Relaxed point defects in RaErAuTe3 (Cmcm)

Each is one defect in a periodic cell, named by the atoms that it adds and removes. Nearby atoms may have rearranged, and its site needn't be the most stable one. Unless it was free, the lattice is the bulk crystal's, which may come from another functional.

One interstitial H atom (Au8Er8HRa8Te24, charge +1), loosely relaxed in r2SCAN+rVV10:
49
Lattice="-6.7054 -7.5805 0 4.4703 0 11.4022 -11.1757 7.5805 0" pbc="T T T"
Er -8.84 -0.034 0.045
Te -15.612 2.033 0.441
Te -8.938 -5.559 0.505
Te -11.161 2.027 0.535
Te -6.672 2.046 0.504
Ra -6.659 -3.991 2.66
Te -8.847 -1.211 2.845
Te -13.352 -1.087 2.831
Te -4.487 -1.133 2.819
Te 0.018 -1.045 2.816
Au -10.961 0.545 2.843
Au -15.541 0.615 2.818
Au -6.721 0.605 2.849
Ra -13.405 3.728 2.787
Ra -8.927 3.749 2.832
Ra -4.463 3.702 2.839
Au -2.321 0.588 2.906
Te -4.46 -5.481 5.142
Te -11.226 2.098 5.117
Te -6.693 2.059 5.155
Te -2.116 2.165 5.152
H -6.551 -3.02 5.357
Er -9.061 0.078 5.552
Er -4.288 0.111 5.559
Er -13.442 -0.008 5.673
Er 0.047 -0.006 5.685
Te -11.179 -2.058 6.208
Te -2.221 -2.061 6.195
Te -8.935 5.504 6.202
Te -6.663 -1.802 6.495
Te -8.993 1.055 8.431
Ra 0.027 -3.711 8.517
Au 2.223 -0.586 8.527
Te -13.397 1.09 8.515
Te -4.391 1.087 8.452
Te 0.008 1.122 8.526
Ra -6.71 3.84 8.507
Ra -8.947 -3.683 8.588
Ra -4.414 -3.733 8.593
Au -11.22 -0.662 8.603
Au -2.176 -0.636 8.553
Au -6.699 0.056 9.407
Te 2.244 -2.094 10.836
Te -6.673 -2.19 10.902
Te -2.196 -2.104 10.868
Te -4.493 5.445 10.897
Er 0.028 -0.022 11.349
Er -6.702 7.545 11.342
Er -8.992 -0.063 11.397

One interstitial H atom (Au8Er8HRa8Te24, charge -1), loosely relaxed in r2SCAN+rVV10:
49
Lattice="-6.7054 -7.5805 0 4.4703 0 11.4022 -11.1757 7.5805 0" pbc="T T T"
Er -13.428 -0.044 0.044
Er -11.167 7.56 0.021
Er -8.92 0.192 0.122
Te -8.876 -5.515 0.542
Te -15.686 2.053 0.534
Te -11.452 2.103 0.5
Te -6.421 2.103 0.521
H -8.962 1.569 1.387
Ra -8.963 3.566 2.731
Ra -6.694 -3.837 2.845
Au -11.387 0.566 2.801
Au -6.589 0.563 2.84
Te -13.482 -1.196 2.889
Te 0.042 -1.174 2.867
Te -8.931 -1.056 2.902
Te -4.385 -1.102 2.872
Au -15.669 0.599 2.854
Au -2.105 0.586 2.865
Ra -13.439 3.688 2.898
Ra -4.416 3.731 2.874
Te -4.443 -5.539 5.194
Te -11.146 2.016 5.163
Te -6.672 2.063 5.176
Te -2.192 2.065 5.191
Er -13.376 -0.035 5.716
Er -8.884 -0.014 5.739
Er -4.447 0.018 5.721
Er 0.029 -0.018 5.698
Te -11.141 -2.091 6.244
Te -6.663 -2.083 6.239
Te -8.934 5.487 6.236
Te -2.23 -2.069 6.251
Au -6.811 -0.57 8.53
Te 0.024 1.13 8.529
Ra -6.718 3.833 8.546
Ra -8.92 -3.704 8.597
Ra -0.012 -3.699 8.58
Ra -4.453 -3.638 8.625
Au -11.321 -0.627 8.561
Au -2.216 -0.552 8.55
Au 2.164 -0.644 8.571
Te -13.461 1.108 8.556
Te -9.018 1.079 8.562
Te -4.483 1.112 8.578
Te 2.267 -2.098 10.885
Te -6.676 -2.02 10.887
Te -2.221 -2.026 10.892
Te -4.493 5.462 10.877
Er 0.051 -0.019 11.385
